Relaxed structures from a DFT study of Si on Hf's site next to interstitial F in HfO2 (P21/c)

They can include metastable forms, forms that only their symmetry keeps from distorting, and reference structures, such as a clean host or a free molecule. Many lattices were held, and may come from another functional. Learned potentials proposed many of the starting structures, and made any amorphous part.

A supercell with the defect (1 F, 31 Hf, 64 O and 1 Si atoms, charge -1), relaxed in r2SCAN:
97
Lattice="1.7293 0 -10.4475 9.3624 0 5.2101 -5.1136 -10.3633 0.0068" pbc="T T T"
O -1.272 -8.648 -9.636
Hf 0.428 -2.346 -9.358
F -3.114 -10.245 -9.027
Si -1.678 -9.856 -8.672
O 4.438 -0.744 -8.678
O -0.77 -6.077 -8.634
O 1.059 -3.948 -7.978
O 1.025 -9.03 -7.942
O 1.569 -6.531 -7.738
O 1.328 -1.555 -7.597
O -1.654 -9.408 -7.108
O 3.393 -4.285 -7.05
Hf -0.023 -5.401 -6.76
Hf 5.08 -5.399 -6.743
Hf 5.207 -0.254 -6.643
Hf 2.213 -7.973 -6.296
Hf 2.171 -2.835 -6.308
Hf 7.324 -2.832 -6.298
O -1.22 -6.887 -6.029
O 3.854 -6.824 -6.019
O 3.905 -1.684 -6.049
O 8.879 -1.625 -6.003
O 5.574 -8.89 -5.581
O 0.632 -9.115 -5.316
O 0.618 -3.931 -5.335
O 5.721 -3.914 -5.332
O 1.097 -6.438 -5.117
O 6.248 -6.412 -5.124
O 1.12 -1.253 -5.101
O 6.222 -1.266 -5.079
O -2.15 -8.68 -4.472
O 2.919 -8.615 -4.4
O 2.93 -3.453 -4.386
O 8.072 -3.476 -4.432
Hf -0.471 -7.555 -4.154
Hf 4.695 -7.598 -4.126
Hf -0.449 -2.353 -4.144
Hf 4.646 -2.379 -4.12
Hf -3.362 -10.156 -3.701
Hf 1.772 -10.137 -3.664
Hf 1.766 -4.978 -3.692
Hf 6.875 -4.96 -3.706
O -1.659 -6.081 -3.409
O 3.498 -6.048 -3.431
O 3.498 -0.859 -3.423
O 8.579 -0.841 -3.431
O 0.164 -9.017 -2.719
O 0.181 -3.848 -2.733
O 5.303 -3.832 -2.719
O 0.704 -1.325 -2.571
O 5.032 -8.776 -2.473
O 0.676 -6.522 -2.508
O 5.852 -6.437 -2.51
O 5.785 -1.335 -2.493
O -2.616 -9.486 -1.794
O 2.439 -9.545 -1.765
O 2.49 -4.363 -1.795
O 7.641 -4.282 -1.822
Hf 4.211 -5.407 -1.554
Hf 9.369 -0.204 -1.554
Hf -0.886 -5.422 -1.521
Hf 4.216 -0.212 -1.531
Hf 1.326 -8.005 -1.097
Hf 6.357 -7.941 -1.073
Hf 1.29 -2.793 -1.119
Hf 6.456 -2.797 -1.089
O -2.07 -6.896 -0.77
O 3.049 -6.927 -0.812
O 3.053 -1.737 -0.825
O 8.128 -1.685 -0.777
O -0.251 -9.11 -0.101
O -0.236 -4.011 -0.112
O 4.858 -3.922 -0.111
O 0.104 -1.479 -0.146
O 4.871 -9.128 -0.042
O 0.284 -6.465 0.107
O 5.353 -6.441 0.098
O 5.351 -1.261 0.121
O 2.052 -8.64 0.822
O 7.183 -3.472 0.798
O 2.057 -3.409 0.818
Hf 3.777 -7.573 1.083
Hf -1.246 -7.504 1.088
Hf 3.806 -2.413 1.051
Hf 0.888 -10.147 1.535
Hf 0.905 -4.952 1.511
Hf 6.008 -4.962 1.519
O 2.628 -6.044 1.799
O 7.706 -0.885 1.826
O 4.455 -9.039 2.454
O 4.443 -3.858 2.484
O 4.923 -6.525 2.707
O 4.899 -1.358 2.737
O 1.588 -9.5 3.415
O 6.763 -4.314 3.397
Hf 8.475 -0.216 3.706
Hf 5.517 -7.993 4.091

A supercell with the defect (1 F, 31 Hf, 64 O and 1 Si atoms, charge -1), relaxed in HSE06:
97
Lattice="1.7293 0 -10.4475 9.3624 0 5.2101 -5.1136 -10.3633 0.0068" pbc="T T T"
O -1.256 -8.663 -9.652
Hf 0.416 -2.347 -9.357
F -3.093 -10.258 -9.03
Si -1.663 -9.856 -8.673
O 4.442 -0.75 -8.663
O -0.779 -6.09 -8.618
O 1.036 -9.034 -7.951
O 1.068 -3.953 -7.986
O 1.557 -6.532 -7.73
O 1.307 -1.563 -7.59
O -1.639 -9.391 -7.119
O 3.402 -4.27 -7.067
Hf -0.027 -5.401 -6.76
Hf 5.073 -5.399 -6.742
Hf 5.206 -0.256 -6.639
Hf 2.219 -7.973 -6.295
Hf 2.172 -2.835 -6.311
Hf 7.329 -2.833 -6.299
O -1.232 -6.869 -6.01
O 3.844 -6.81 -6.002
O 3.896 -1.672 -6.036
O 8.861 -1.606 -5.983
O 5.582 -8.887 -5.586
O 0.645 -9.113 -5.324
O 0.628 -3.93 -5.343
O 5.732 -3.913 -5.34
O 1.086 -6.44 -5.109
O 6.236 -6.415 -5.115
O 1.11 -1.254 -5.095
O 6.207 -1.266 -5.071
O -2.142 -8.694 -4.488
O 8.082 -3.494 -4.451
O 2.93 -8.631 -4.415
O 2.941 -3.47 -4.406
Hf -0.478 -7.553 -4.154
Hf 4.692 -7.602 -4.125
Hf -0.453 -2.35 -4.144
Hf 4.639 -2.379 -4.122
Hf -3.361 -10.155 -3.7
Hf 1.773 -10.136 -3.664
Hf 1.77 -4.977 -3.692
Hf 6.876 -4.962 -3.705
O -1.669 -6.096 -3.393
O 3.487 -6.065 -3.414
O 3.486 -0.875 -3.407
O 8.564 -0.855 -3.413
O 0.173 -9.018 -2.727
O 0.193 -3.847 -2.74
O 5.313 -3.831 -2.729
O 0.694 -1.319 -2.567
O 5.046 -8.777 -2.475
O 0.666 -6.519 -2.5
O 5.843 -6.43 -2.502
O 5.774 -1.331 -2.485
O -2.608 -9.47 -1.81
O 2.447 -9.529 -1.782
O 2.503 -4.345 -1.815
O 7.651 -4.265 -1.84
Hf 4.205 -5.407 -1.557
Hf 9.364 -0.202 -1.555
Hf -0.89 -5.424 -1.52
Hf 4.21 -0.212 -1.531
Hf 1.329 -8.004 -1.096
Hf 6.357 -7.938 -1.07
Hf 1.29 -2.792 -1.118
Hf 6.461 -2.795 -1.091
O -2.078 -6.88 -0.754
O 3.039 -6.91 -0.795
O 3.041 -1.72 -0.807
O 8.117 -1.668 -0.759
O 0.084 -1.495 -0.151
O -0.239 -9.11 -0.109
O -0.219 -4.02 -0.12
O 4.868 -3.918 -0.119
O 4.88 -9.125 -0.044
O 0.276 -6.471 0.116
O 5.344 -6.444 0.105
O 5.341 -1.263 0.128
O 2.063 -8.657 0.805
O 7.194 -3.488 0.778
O 2.068 -3.424 0.801
Hf 3.807 -2.415 1.048
Hf 3.773 -7.573 1.085
Hf -1.248 -7.503 1.09
Hf 0.892 -10.146 1.535
Hf 0.91 -4.952 1.51
Hf 6.015 -4.96 1.518
O 2.617 -6.061 1.817
O 7.695 -0.901 1.846
O 4.464 -9.037 2.45
O 4.455 -3.861 2.474
O 4.913 -6.522 2.716
O 4.892 -1.358 2.747
O 1.598 -9.483 3.398
O 6.776 -4.296 3.379
Hf 8.467 -0.219 3.707
Hf 5.517 -7.991 4.09

A supercell with the defect (1 F, 31 Hf, 64 O and 1 Si atoms, charge -1), relaxed in PBEsol:
97
Lattice="1.7293 0 -10.4475 9.3624 0 5.2101 -5.1136 -10.3633 0.0068" pbc="T T T"
O -1.27 -8.637 -9.642
Hf 0.425 -2.344 -9.359
F -3.117 -10.246 -9.031
Si -1.672 -9.851 -8.668
O 4.448 -0.749 -8.673
O -0.77 -6.074 -8.635
O 1.06 -3.945 -7.976
O 1.022 -9.028 -7.94
O 1.57 -6.53 -7.739
O 1.325 -1.556 -7.598
O -1.648 -9.408 -7.092
O 3.395 -4.285 -7.051
Hf -0.02 -5.406 -6.759
Hf 5.082 -5.404 -6.743
Hf 5.214 -0.26 -6.641
Hf 2.21 -7.978 -6.295
Hf 2.17 -2.84 -6.308
Hf 7.323 -2.837 -6.299
O -1.222 -6.886 -6.028
O 3.851 -6.825 -6.019
O 3.906 -1.687 -6.047
O 8.874 -1.622 -6
O 5.57 -8.888 -5.586
O 0.634 -9.116 -5.311
O 0.618 -3.931 -5.333
O 5.722 -3.915 -5.33
O 1.096 -6.436 -5.119
O 6.248 -6.412 -5.128
O 1.119 -1.252 -5.103
O 6.226 -1.268 -5.077
O -2.151 -8.675 -4.469
O 2.921 -8.614 -4.4
O 2.931 -3.45 -4.386
O 8.075 -3.478 -4.434
Hf -0.469 -7.549 -4.153
Hf 4.699 -7.593 -4.125
Hf 4.648 -2.374 -4.12
Hf -0.448 -2.348 -4.144
Hf -3.363 -10.152 -3.701
Hf 1.77 -10.132 -3.664
Hf 1.763 -4.973 -3.694
Hf 6.872 -4.956 -3.707
O -1.66 -6.079 -3.409
O 3.496 -6.048 -3.433
O 3.497 -0.857 -3.423
O 8.575 -0.843 -3.428
O 0.164 -9.017 -2.716
O 0.182 -3.847 -2.732
O 5.304 -3.833 -2.718
O 0.702 -1.324 -2.572
O 5.032 -8.778 -2.472
O 0.676 -6.523 -2.511
O 5.852 -6.44 -2.514
O 5.784 -1.337 -2.495
O -2.616 -9.489 -1.794
O 2.441 -9.546 -1.765
O 2.491 -4.365 -1.797
O 7.642 -4.283 -1.823
Hf 4.212 -5.413 -1.556
Hf 9.37 -0.209 -1.552
Hf -0.883 -5.427 -1.521
Hf 4.218 -0.217 -1.53
Hf 1.323 -8.009 -1.097
Hf 6.354 -7.945 -1.071
Hf 1.288 -2.797 -1.12
Hf 6.454 -2.802 -1.09
O -2.071 -6.895 -0.771
O 3.047 -6.928 -0.813
O 3.051 -1.739 -0.825
O 8.125 -1.685 -0.777
O -0.251 -9.111 -0.099
O -0.236 -4.011 -0.11
O 4.859 -3.923 -0.111
O 0.099 -1.479 -0.15
O 4.87 -9.128 -0.041
O 0.286 -6.462 0.104
O 5.352 -6.439 0.095
O 5.35 -1.259 0.117
O 2.052 -8.639 0.822
O 7.184 -3.47 0.797
O 2.06 -3.409 0.814
Hf 3.778 -7.568 1.083
Hf -1.242 -7.498 1.089
Hf 3.812 -2.412 1.05
Hf 0.884 -10.143 1.534
Hf 6.007 -4.957 1.518
Hf 0.904 -4.947 1.51
O 2.626 -6.044 1.8
O 7.704 -0.882 1.824
O 4.454 -9.038 2.454
O 4.444 -3.858 2.486
O 4.923 -6.526 2.703
O 4.904 -1.361 2.734
O 1.586 -9.503 3.415
O 6.766 -4.315 3.395
Hf 8.474 -0.219 3.703
Hf 5.514 -7.996 4.088

A supercell with the defect (1 F, 31 Hf, 64 O and 1 Si atoms, charge -1), relaxed in RPBE:
97
Lattice="1.7293 0 -10.4475 9.3624 0 5.2101 -5.1136 -10.3633 0.0068" pbc="T T T"
O -1.301 -8.611 -9.606
Hf 0.445 -2.344 -9.362
F -3.151 -10.206 -9.028
Si -1.694 -9.851 -8.662
O -0.75 -6.048 -8.667
O 4.431 -0.739 -8.708
O 1.047 -3.939 -7.969
O 1.001 -9.026 -7.932
O 1.587 -6.534 -7.748
O 1.363 -1.544 -7.61
O -1.681 -9.446 -7.075
O 3.379 -4.309 -7.022
Hf -0.019 -5.404 -6.76
Hf 5.087 -5.4 -6.744
Hf 5.21 -0.258 -6.646
Hf 2.208 -7.977 -6.294
Hf 2.17 -2.835 -6.306
Hf 7.322 -2.833 -6.296
O -1.197 -6.924 -6.063
O 3.922 -1.71 -6.071
O 3.863 -6.843 -6.048
O 5.554 -8.882 -5.591
O 0.616 -9.122 -5.303
O 0.604 -3.935 -5.326
O 5.706 -3.917 -5.321
O 1.11 -6.433 -5.126
O 6.266 -6.408 -5.136
O 1.136 -1.251 -5.111
O 6.246 -1.267 -5.087
O -2.172 -8.646 -4.436
O 2.899 -8.583 -4.368
O 8.057 -3.442 -4.4
O 2.909 -3.419 -4.349
Hf -0.465 -7.555 -4.153
Hf 4.701 -7.594 -4.126
Hf -0.446 -2.354 -4.147
Hf 4.651 -2.379 -4.12
Hf -3.361 -10.158 -3.7
Hf 1.773 -10.138 -3.661
Hf 1.763 -4.978 -3.692
Hf 6.875 -4.956 -3.708
O 3.52 -6.015 -3.464
O 3.524 -0.824 -3.455
O 8.603 -0.814 -3.462
O -1.637 -6.048 -3.442
O 0.151 -9.015 -2.708
O 0.165 -3.848 -2.725
O 5.289 -3.832 -2.708
O 0.717 -1.334 -2.578
O 4.998 -8.761 -2.457
O 0.692 -6.529 -2.519
O 5.871 -6.446 -2.521
O 5.801 -1.343 -2.503
O -2.636 -9.524 -1.758
O 2.466 -4.402 -1.76
O 7.623 -4.313 -1.789
O 2.42 -9.583 -1.729
Hf 4.215 -5.41 -1.556
Hf 9.379 -0.207 -1.557
Hf -0.88 -5.422 -1.523
Hf 4.223 -0.214 -1.53
Hf 1.325 -8.008 -1.096
Hf 6.354 -7.941 -1.07
Hf 1.291 -2.794 -1.122
Hf 6.451 -2.799 -1.087
O 3.079 -1.776 -0.862
O 3.066 -6.957 -0.84
O -2.05 -6.928 -0.803
O 8.149 -1.716 -0.809
O -0.265 -9.114 -0.091
O -0.256 -4.001 -0.104
O 4.843 -3.931 -0.102
O 0.137 -1.453 -0.138
O 4.859 -9.137 -0.035
O 0.298 -6.454 0.096
O 5.366 -6.435 0.089
O 5.363 -1.257 0.112
O 2.035 -3.378 0.847
O 7.161 -3.439 0.833
O 2.028 -8.606 0.858
Hf 3.78 -7.572 1.081
Hf -1.241 -7.505 1.086
Hf 3.806 -2.416 1.051
Hf 0.883 -10.148 1.537
Hf 0.904 -4.95 1.512
Hf 6.004 -4.962 1.521
O 2.651 -6.01 1.766
O 7.727 -0.85 1.791
O 4.445 -9.041 2.457
O 4.429 -3.853 2.495
O 4.938 -6.532 2.695
O 4.907 -1.361 2.722
O 1.562 -9.537 3.449
O 6.741 -4.35 3.43
Hf 8.483 -0.213 3.702
Hf 5.516 -7.996 4.089
O 7.183 -1.662 4.406
